Relaxed structures from a DFT study of SiH4 adsorbed on Si(111), with one CH3 on each top Si atom

They can include metastable forms and reference structures, such as a clean host or a free molecule. Learned potentials proposed many of the starting structures, and made any amorphous part.

A slab (C9H40Si55), relaxed in r2SCAN+rVV10 with the first 27 atoms held:
104
Lattice="11.531 0 0 -5.7655 9.9862 0 0 0 28" pbc="T T F"
H 1.919 1.111 5
H 5.762 1.111 5
H 9.606 1.111 5
H -0.003 4.44 5
H 3.841 4.44 5
H 7.684 4.44 5
H -1.925 7.769 5
H 1.919 7.769 5
H 5.762 7.769 5
Si 1.922 1.11 6.495
Si 5.766 1.11 6.495
Si 9.609 1.11 6.495
Si 0 4.438 6.495
Si 3.844 4.438 6.495
Si 7.687 4.438 6.495
Si -1.922 7.767 6.495
Si 1.922 7.767 6.495
Si 5.766 7.767 6.495
Si 0 0 7.28
Si 3.844 0 7.28
Si 7.687 0 7.28
Si -1.922 3.329 7.28
Si 1.922 3.329 7.28
Si 5.766 3.329 7.28
Si -3.844 6.657 7.28
Si 0 6.657 7.28
Si 3.844 6.657 7.28
Si -0.001 0.001 9.628
Si 3.842 0.001 9.628
Si 7.686 0.001 9.629
Si -1.923 3.329 9.629
Si 1.921 3.329 9.629
Si 5.764 3.329 9.629
Si -3.845 6.658 9.629
Si -0.001 6.658 9.629
Si 3.843 6.658 9.629
Si -0.001 2.219 10.415
Si 3.843 2.22 10.415
Si 7.687 2.219 10.415
Si -1.923 5.548 10.415
Si 1.921 5.547 10.413
Si 5.765 5.548 10.415
Si -3.844 8.877 10.415
Si -0.001 8.877 10.412
Si 3.844 8.877 10.412
Si -0.002 2.218 12.765
Si 3.842 2.219 12.765
Si 7.686 2.218 12.765
Si -1.923 5.547 12.765
Si 1.92 5.545 12.762
Si 5.764 5.547 12.765
Si -3.845 8.876 12.765
Si -0.003 8.877 12.762
Si 3.843 8.876 12.761
Si 1.92 7.765 13.545
Si 1.921 1.109 13.556
Si 5.764 1.109 13.555
Si 9.607 1.108 13.556
Si -0.001 4.437 13.556
Si 3.843 4.438 13.556
Si 7.686 4.437 13.556
Si -1.922 7.766 13.556
Si 5.765 7.766 13.555
C 1.92 1.11 15.462
C 5.766 1.109 15.461
C 9.607 1.107 15.462
C 0.002 4.441 15.462
C 3.841 4.443 15.463
C 7.688 4.439 15.462
C -1.919 7.769 15.462
C 1.925 7.778 15.45
C 5.763 7.767 15.461
H 0.41 5.376 15.85
H 2.538 6.968 15.849
H 0.916 7.666 15.85
H 2.331 8.722 15.819
H 2.527 0.291 15.853
H 6.372 0.29 15.852
H 10.209 0.285 15.854
H 0.908 0.994 15.853
H 4.754 0.995 15.853
H 8.594 0.996 15.854
H 2.326 2.045 15.852
H 6.174 2.043 15.852
H 10.018 2.04 15.854
H 0.607 3.622 15.853
H 4.447 3.625 15.856
H 8.294 3.619 15.853
H -1.011 4.328 15.854
H 2.828 4.33 15.853
H 6.675 4.324 15.853
H 4.248 5.379 15.851
H 8.095 5.373 15.851
H -1.311 6.95 15.852
H 6.372 6.95 15.853
H 4.751 7.648 15.85
H -2.93 7.654 15.855
H -1.511 8.704 15.85
H 6.164 8.704 15.853
H 3.886 8.701 18.153
H 1.761 9.855 18.242
H 1.882 7.499 18.787
Si 2.591 8.798 18.867
H 2.836 9.141 20.288

A slab (C9H40Si55), relaxed in r2SCAN+rVV10 with the first 27 atoms held:
104
Lattice="11.531 0 0 -5.7655 9.9862 0 0 0 28" pbc="T T F"
H 1.919 1.111 5
H 5.762 1.111 5
H 9.606 1.111 5
H -0.003 4.44 5
H 3.841 4.44 5
H 7.684 4.44 5
H -1.925 7.769 5
H 1.919 7.769 5
H 5.762 7.769 5
Si 1.922 1.11 6.495
Si 5.766 1.11 6.495
Si 9.609 1.11 6.495
Si 0 4.438 6.495
Si 3.844 4.438 6.495
Si 7.687 4.438 6.495
Si -1.922 7.767 6.495
Si 1.922 7.767 6.495
Si 5.766 7.767 6.495
Si 0 0 7.28
Si 3.844 0 7.28
Si 7.687 0 7.28
Si -1.922 3.329 7.28
Si 1.922 3.329 7.28
Si 5.766 3.329 7.28
Si -3.844 6.657 7.28
Si 0 6.657 7.28
Si 3.844 6.657 7.28
Si 3.843 -0.001 9.629
Si 7.686 0 9.629
Si 11.53 0 9.629
Si 1.921 3.329 9.629
Si 5.765 3.328 9.629
Si 9.608 3.329 9.629
Si -3.845 6.657 9.629
Si -0.002 6.658 9.629
Si 3.843 6.657 9.629
Si -0.001 2.219 10.415
Si 3.843 2.218 10.413
Si 7.687 2.219 10.415
Si -1.923 5.547 10.415
Si 1.92 5.548 10.413
Si 5.765 5.548 10.413
Si -3.845 8.876 10.415
Si -0.001 8.876 10.415
Si 3.843 8.876 10.415
Si -0.002 2.218 12.765
Si 3.842 2.216 12.762
Si 7.686 2.218 12.764
Si -1.924 5.547 12.765
Si 1.918 5.547 12.762
Si 5.765 5.547 12.762
Si -3.846 8.875 12.765
Si -0.002 8.875 12.766
Si 3.842 8.875 12.765
Si 3.841 4.436 13.545
Si 1.921 1.108 13.555
Si 5.764 1.109 13.556
Si 9.608 1.108 13.556
Si -0.001 4.436 13.555
Si 7.686 4.436 13.555
Si -1.923 7.765 13.556
Si 1.921 7.765 13.556
Si 5.764 7.765 13.556
C 1.923 1.108 15.462
C 5.765 1.114 15.462
C 9.609 1.109 15.462
C 0 4.437 15.462
C 3.843 4.437 15.451
C 7.682 4.436 15.461
C -1.922 7.766 15.462
C 1.923 7.765 15.462
C 5.766 7.761 15.462
H 6.173 2.049 15.85
H 4.453 3.618 15.836
H 2.833 4.32 15.846
H 6.668 4.32 15.848
H 4.25 5.373 15.837
H 6.376 6.943 15.849
H 2.529 0.288 15.851
H 6.37 0.295 15.855
H 10.215 0.289 15.852
H 0.911 0.993 15.853
H 4.753 1.002 15.855
H 8.596 0.993 15.853
H 2.33 2.042 15.853
H 10.015 2.043 15.852
H 0.605 3.617 15.852
H 8.287 3.617 15.855
H -1.013 4.324 15.852
H 0.408 5.371 15.852
H 8.085 5.372 15.855
H -1.317 6.946 15.853
H 2.529 6.945 15.853
H 0.91 7.65 15.854
H 4.755 7.639 15.854
H -2.935 7.651 15.854
H -1.515 8.7 15.852
H 2.33 8.699 15.852
H 6.169 8.696 15.855
H 5.646 5.67 18.15
H 5.544 3.254 18.253
H 3.582 4.571 18.782
Si 5.06 4.513 18.868
H 5.475 4.555 20.291

A slab (C9H40Si55), relaxed in r2SCAN+rVV10 with the first 27 atoms held:
104
Lattice="11.531 0 0 -5.7655 9.9862 0 0 0 28" pbc="T T F"
H 1.919 1.111 5
H 5.762 1.111 5
H 9.606 1.111 5
H -0.003 4.44 5
H 3.841 4.44 5
H 7.684 4.44 5
H -1.925 7.769 5
H 1.919 7.769 5
H 5.762 7.769 5
Si 1.922 1.11 6.495
Si 5.766 1.11 6.495
Si 9.609 1.11 6.495
Si 0 4.438 6.495
Si 3.844 4.438 6.495
Si 7.687 4.438 6.495
Si -1.922 7.767 6.495
Si 1.922 7.767 6.495
Si 5.766 7.767 6.495
Si 0 0 7.28
Si 3.844 0 7.28
Si 7.687 0 7.28
Si -1.922 3.329 7.28
Si 1.922 3.329 7.28
Si 5.766 3.329 7.28
Si -3.844 6.657 7.28
Si 0 6.657 7.28
Si 3.844 6.657 7.28
Si 3.842 0.001 9.629
Si 7.685 0.001 9.629
Si 11.529 0.001 9.629
Si 1.92 3.33 9.629
Si 5.764 3.33 9.629
Si 9.607 3.33 9.629
Si -0.002 6.658 9.629
Si 3.842 6.658 9.629
Si 7.685 6.657 9.629
Si -0.002 2.22 10.413
Si 3.843 2.22 10.412
Si 7.686 2.22 10.416
Si -1.923 5.549 10.416
Si 1.92 5.549 10.415
Si 5.764 5.548 10.415
Si -3.846 8.876 10.412
Si -0.002 8.877 10.415
Si 3.842 8.877 10.415
Si -0.006 2.221 12.762
Si 3.842 2.22 12.761
Si 7.684 2.22 12.767
Si -1.925 5.549 12.767
Si 1.919 5.548 12.766
Si 5.762 5.548 12.766
Si -3.848 8.876 12.762
Si -0.003 8.877 12.765
Si 3.84 8.877 12.765
Si 1.918 1.111 13.544
Si 5.762 1.109 13.556
Si 9.607 1.109 13.557
Si -0.003 4.439 13.557
Si 3.841 4.438 13.556
Si 7.684 4.439 13.558
Si -1.925 7.769 13.557
Si 1.919 7.767 13.557
Si 5.762 7.767 13.555
C 1.924 1.104 15.449
C 5.758 1.111 15.463
C 9.611 1.112 15.464
C -0.002 4.439 15.463
C 3.84 4.436 15.463
C 7.684 4.442 15.464
C -1.928 7.773 15.463
C 1.918 7.769 15.463
C 5.763 7.77 15.461
H 2.537 0.281 15.822
H 0.915 0.98 15.845
H 2.331 2.035 15.847
H 6.165 8.707 15.85
H 6.363 0.292 15.856
H 10.217 0.294 15.855
H 4.745 0.996 15.852
H 8.599 0.998 15.857
H 6.164 2.046 15.854
H 10.018 2.047 15.852
H 0.602 3.618 15.854
H 4.445 3.616 15.853
H 8.29 3.624 15.857
H -1.015 4.326 15.854
H 2.827 4.32 15.853
H 6.671 4.327 15.854
H 0.407 5.372 15.853
H 4.246 5.37 15.855
H 8.089 5.378 15.853
H 2.524 6.949 15.855
H -1.324 6.954 15.857
H 6.374 6.955 15.855
H -2.942 7.661 15.853
H 0.906 7.654 15.854
H 4.752 7.651 15.853
H -1.522 8.708 15.853
H 2.325 8.703 15.853
H -4.019 8.891 18.149
H 3.665 0.372 18.31
H 1.442 1.234 18.737
Si 2.332 0.057 18.876
H -3.29 9.699 20.31

A slab (C9H40Si55), relaxed in r2SCAN+rVV10 with the first 27 atoms held:
104
Lattice="11.531 0 0 -5.7655 9.9862 0 0 0 28" pbc="T T F"
H 1.919 1.111 5
H 5.762 1.111 5
H 9.606 1.111 5
H -0.003 4.44 5
H 3.841 4.44 5
H 7.684 4.44 5
H -1.925 7.769 5
H 1.919 7.769 5
H 5.762 7.769 5
Si 1.922 1.11 6.495
Si 5.766 1.11 6.495
Si 9.609 1.11 6.495
Si 0 4.438 6.495
Si 3.844 4.438 6.495
Si 7.687 4.438 6.495
Si -1.922 7.767 6.495
Si 1.922 7.767 6.495
Si 5.766 7.767 6.495
Si 0 0 7.28
Si 3.844 0 7.28
Si 7.687 0 7.28
Si -1.922 3.329 7.28
Si 1.922 3.329 7.28
Si 5.766 3.329 7.28
Si -3.844 6.657 7.28
Si 0 6.657 7.28
Si 3.844 6.657 7.28
Si 0 0.001 9.628
Si 3.843 0.001 9.629
Si 7.686 0.001 9.628
Si -1.923 3.329 9.629
Si 1.921 3.329 9.629
Si 5.764 3.329 9.629
Si -3.845 6.658 9.629
Si -0.001 6.658 9.629
Si 3.843 6.658 9.628
Si 0 2.22 10.414
Si 3.844 2.22 10.416
Si 7.687 2.22 10.414
Si -1.922 5.548 10.415
Si 1.922 5.548 10.414
Si 5.765 5.548 10.414
Si -3.844 8.877 10.414
Si -0.001 8.877 10.414
Si 3.844 8.877 10.412
Si 0 2.219 12.764
Si 3.843 2.219 12.767
Si 7.686 2.219 12.764
Si -1.922 5.547 12.765
Si 1.921 5.546 12.763
Si 5.765 5.547 12.764
Si -3.844 8.876 12.765
Si -0.002 8.877 12.763
Si 3.843 8.876 12.76
Si 1.922 7.766 13.548
Si 1.921 1.109 13.557
Si 5.766 1.108 13.557
Si 9.608 1.109 13.552
Si 0 4.438 13.555
Si 3.844 4.438 13.557
Si 7.687 4.438 13.555
Si -1.922 7.766 13.555
Si 5.765 7.766 13.553
C 1.921 1.109 15.464
C 5.77 1.11 15.463
C 9.611 1.107 15.458
C 0.002 4.441 15.462
C 3.843 4.442 15.463
C 7.688 4.44 15.462
C -1.919 7.769 15.461
C 1.93 7.774 15.453
C 5.762 7.768 15.459
H 10.22 0.288 15.845
H 0.41 5.376 15.85
H 2.54 6.959 15.846
H 4.749 7.645 15.845
H -1.512 8.705 15.849
H 2.34 8.713 15.831
H 2.528 0.291 15.855
H 6.378 0.293 15.855
H 0.908 0.992 15.854
H 4.758 0.993 15.856
H 8.6 0.989 15.852
H 2.326 2.045 15.854
H 6.175 2.046 15.852
H 10.018 2.041 15.851
H 0.607 3.622 15.854
H 4.448 3.623 15.856
H 8.293 3.62 15.853
H -1.011 4.328 15.853
H 2.83 4.329 15.853
H 6.675 4.327 15.852
H 4.249 5.378 15.853
H 8.095 5.375 15.851
H -1.312 6.951 15.852
H 6.372 6.954 15.854
H -2.931 7.654 15.854
H 0.922 7.664 15.856
H 6.158 8.706 15.851
H 4.753 9.366 18.31
H 2.34 9.504 18.434
H 3.434 7.343 18.456
Si 3.535 8.756 18.893
H 3.615 8.812 20.371
